Relaxed crystal structures

Y2Pt3Cu (P63/mmc), relaxed in r2SCAN:
{"group": "P6_3/mmc", "cell": {"a": 5.496, "c": 8.288}, "sites": [["Y", "4f", "1/3", "2/3", 0.058], ["Pt", "6h", 0.8338, 0.6676, 0.25], ["Cu", "2a", 0, 0, 0]]}

Mg2Cu3Be (P63/mmc), relaxed in r2SCAN:
{"group": "P6_3/mmc", "cell": {"a": 4.942, "c": 7.55}, "sites": [["Mg", "4f", "1/3", "2/3", 0.0605], ["Cu", "6h", 0.8336, 0.6672, 0.25], ["Be", "2a", 0, 0, 0]]}

Y2Tc3Os (P63/mmc), relaxed in r2SCAN:
{"group": "P6_3/mmc", "cell": {"a": 5.26, "c": 9.087}, "sites": [["Y", "4f", "1/3", "2/3", 0.0627], ["Tc", "6h", 0.8295, 0.659, 0.25], ["Os", "2a", 0, 0, 0]]}

U2Fe3Si (P63/mmc), relaxed in PBEsol:
{"group": "P6_3/mmc", "cell": {"a": 5.075, "c": 7.319}, "sites": [["U", "4f", "1/3", "2/3", 0.0656], ["Fe", "6h", 0.8321, 0.6642, 0.25], ["Si", "2a", 0, 0, 0]]}

Y2RuOs3 (P63/mmc), relaxed in r2SCAN:
{"group": "P6_3/mmc", "cell": {"a": 5.235, "c": 9.022}, "sites": [["Y", "4f", "1/3", "2/3", 0.0667], ["Os", "6h", 0.8297, 0.6594, 0.25], ["Ru", "2a", 0, 0, 0]]}
